Relaxed surfaces of TaCu3Se2Te2 (F-43m)

Miller indices refer to the conventional cell with roughly a = 11.5 Å. A slab's termination, or an adsorbate's site, needn't be the most stable one. Unless it was free, the lattice is the bulk crystal's, which may come from another functional.

A (100) slab (12 Cu, 8 Se, 4 Ta and 8 Te atoms), relaxed in r2SCAN+rVV10:
32
Lattice="8.1682 0 0 0 8.1682 0 0 0 26.3778" pbc="T T F"
Cu 0 0 7.809
Te 1.954 4.084 8.693
Te 6.214 4.084 8.693
Se 2.019 0 8.944
Se 6.149 0 8.944
Ta 4.084 4.084 10.22
Cu 1.973 2.082 10.305
Cu 6.196 2.082 10.305
Cu 1.973 6.086 10.305
Cu 6.196 6.086 10.305
Ta 0 0 10.394
Te 4.084 1.925 11.783
Se 0 2.005 11.763
Se 0 6.163 11.763
Te 4.084 6.243 11.783
Cu 0 0 13.208
Cu 4.084 4.084 13.17
Te 2.159 0 14.594
Te 6.009 0 14.594
Se 2.079 4.084 14.614
Se 6.089 4.084 14.614
Ta 4.084 4.084 15.984
Cu 2.002 2.111 16.073
Cu 6.166 2.111 16.073
Cu 2.002 6.057 16.073
Cu 6.166 6.057 16.073
Ta 0 0 16.158
Se 4.084 2.065 17.434
Se 4.084 6.103 17.434
Te 0 2.13 17.685
Te 0 6.038 17.685
Cu 4.084 4.084 18.569

A (111) slab (12 Cu, 8 Se, 4 Ta and 8 Te atoms), relaxed in r2SCAN+rVV10 with the first 16 atoms held:
32
Lattice="8.1682 0 0 -4.0841 7.0739 0 0 0 26.5927" pbc="T T F"
Cu -2.016 3.552 10.827
Cu 2.016 3.552 10.827
Cu 0 7.044 10.827
Se 0 2.416 11.66
Se -1.992 5.866 11.66
Se 1.992 5.866 11.66
Te 4.084 2.358 11.787
Ta 0 4.716 12.473
Cu 0 2.388 14.119
Cu -2.016 5.88 14.119
Cu 2.016 5.88 14.119
Te 2.162 1.248 14.925
Te 6.006 1.248 14.925
Te 4.084 4.577 14.925
Se 0 4.716 14.913
Ta 0 0 15.808
Se 0 0 7.281
Cu 1.902 1.098 7.948
Cu 6.266 1.098 7.948
Cu 4.084 4.878 7.948
Te -1.906 3.616 8.245
Te 1.906 3.616 8.245
Te 0 6.917 8.245
Ta 4.084 2.358 9.129
Cu 2.079 1.2 17.492
Cu 6.089 1.2 17.492
Cu 4.084 4.673 17.492
Se 4.084 0.099 18.364
Se 2.128 3.487 18.364
Se 6.04 3.487 18.364
Te 0 0 18.471
Ta 4.084 2.358 19.1

A (311) slab (18 Cu, 12 Se, 6 Ta and 12 Te atoms), relaxed in r2SCAN+rVV10 with the first 19 atoms held:
48
Lattice="8.1682 0 0 -4.0841 13.5455 0 0 0 27.0235" pbc="T T F"
Ta 4.084 3.694 11.77
Te 4.084 1.087 12.231
Se 0 1.201 12.152
Se -1.992 7.989 12.238
Se 1.992 7.989 12.238
Cu 4.084 12.33 12.608
Cu 2.016 5.565 12.652
Cu 6.152 5.565 12.652
Ta 0 7.388 13.512
Se 0 4.986 13.936
Te -1.922 11.735 13.87
Te 1.922 11.735 13.87
Te 4.084 4.998 14.075
Cu 4.084 2.447 14.416
Cu -2.016 9.212 14.371
Cu 2.016 9.212 14.371
Ta 4.084 11.083 15.253
Se 0 8.59 15.635
Te 4.084 8.475 15.714
Cu 0 1.047 7.769
Se 2.05 0.55 8.79
Se 6.118 0.55 8.79
Te 0 10.38 9.282
Cu -2.005 11.806 9.528
Cu 2.005 11.806 9.528
Ta 4.084 13.506 10.079
Te 1.983 4.378 10.362
Te 6.185 4.378 10.362
Se 4.084 11.093 10.501
Cu 1.997 1.873 10.911
Cu 6.171 1.873 10.911
Cu 0 8.814 11.193
Se 2.076 1.842 15.68
Se 6.092 1.842 15.68
Cu 0 6.15 16.099
Cu -2.074 12.981 16.128
Cu 2.074 12.981 16.128
Ta 4.084 1.244 16.91
Se 0 12.342 17.341
Te 2.134 5.593 17.446
Te 6.035 5.593 17.446
Te 4.084 12.31 17.582
Cu 2.015 3.034 17.815
Cu 6.153 3.034 17.815
Ta 0 4.852 18.688
Se 4.084 2.451 19.088
Cu 4.084 0.13 19.235
Te 0 2.332 19.283

A (310) slab (36 Cu, 24 Se, 12 Ta and 24 Te atoms), relaxed in r2SCAN+rVV10:
96
Lattice="11.5516 0 0 0 18.2647 0 0 0 29.4417" pbc="T T F"
Cu 11.361 0.72 7.817
Te 7.395 17.354 8.172
Se 1.391 17.389 8.407
Te 4.274 1.925 9.07
Se 10.128 1.885 9.392
Cu 11.392 15.951 9.372
Cu 5.791 6.274 9.614
Te 1.522 4.612 9.992
Ta 5.814 18.262 10.018
Cu 8.706 0.021 10.151
Cu 2.905 0.098 10.247
Se 7.208 4.551 10.235
Ta 0.007 0.091 10.32
Te 4.283 16.313 10.928
Te 10.046 7.445 10.951
Cu 5.685 2.749 11.053
Cu 0.127 2.78 11.113
Se 4.367 7.272 11.145
Se 10.107 16.541 11.202
Cu 0.022 11.774 11.482
Te 7.287 10.045 11.817
Ta 0.007 5.54 11.923
Se 1.481 0.946 12.033
Cu 2.919 5.432 11.981
Cu 8.646 5.561 11.999
Te 7.261 0.974 12.056
Ta 5.782 5.445 12.064
Se 1.431 10.046 12.11
Te 4.261 12.852 12.762
Cu 5.704 17.331 12.809
Te 10.031 3.589 12.922
Se 4.355 3.67 12.905
Cu 5.87 8.192 12.896
Cu 11.465 8.257 12.937
Se 10.118 12.757 12.988
Cu 0.084 17.393 12.95
Te 1.552 15.442 13.73
Se 7.2 6.348 13.818
Cu 8.686 10.893 13.797
Ta 5.786 10.973 13.754
Se 7.165 15.551 13.753
Te 1.535 6.485 13.891
Ta 11.542 10.937 13.932
Cu 2.862 11.022 13.9
Te 10.039 0.116 14.698
Cu 5.783 4.536 14.726
Cu 0.007 4.597 14.715
Te 4.263 9.016 14.744
Cu 5.77 13.726 14.655
Se 4.342 18.234 14.667
Se 10.118 9.163 14.775
Cu 11.546 13.671 14.787
Cu 8.638 16.375 15.541
Ta 5.766 16.46 15.51
Te 7.311 2.648 15.551
Se 1.424 2.784 15.624
Cu 2.911 16.504 15.645
Se 1.389 11.846 15.689
Te 7.328 11.955 15.712
Ta 0.01 16.425 15.688
Cu 0.094 0.941 16.546
Cu 5.689 0.876 16.505
Te 4.255 5.543 16.52
Se 10.131 5.462 16.537
Cu 5.86 10.004 16.492
Se 4.342 14.64 16.454
Cu 11.48 10.066 16.633
Te 10.037 14.545 16.68
Se 7.207 17.351 17.331
Cu 2.87 3.571 17.442
Ta 0.007 3.688 17.378
Te 1.486 8.158 17.386
Se 7.257 8.186 17.409
Ta 5.782 3.592 17.519
Cu 8.695 3.7 17.461
Te 1.512 17.352 17.625
Cu 5.798 15.623 17.96
Se 4.331 10.856 18.239
Se 10.143 1.86 18.296
Cu 5.903 6.353 18.329
Cu 11.46 6.384 18.388
Te 4.27 1.688 18.491
Te 10.059 11.084 18.513
Ta 5.783 9.042 19.122
Se 1.432 4.581 19.207
Cu 8.68 9.034 19.195
Cu 2.931 9.111 19.291
Te 7.298 4.52 19.449
Ta 0.038 9.136 19.424
Cu 0.015 2.859 19.828
Se 4.352 7.248 20.05
Cu 5.616 11.446 20.069
Te 10.05 7.207 20.372
Se 7.167 10.008 21.034
Te 1.619 10.043 21.269
Cu 5.586 8.412 21.625
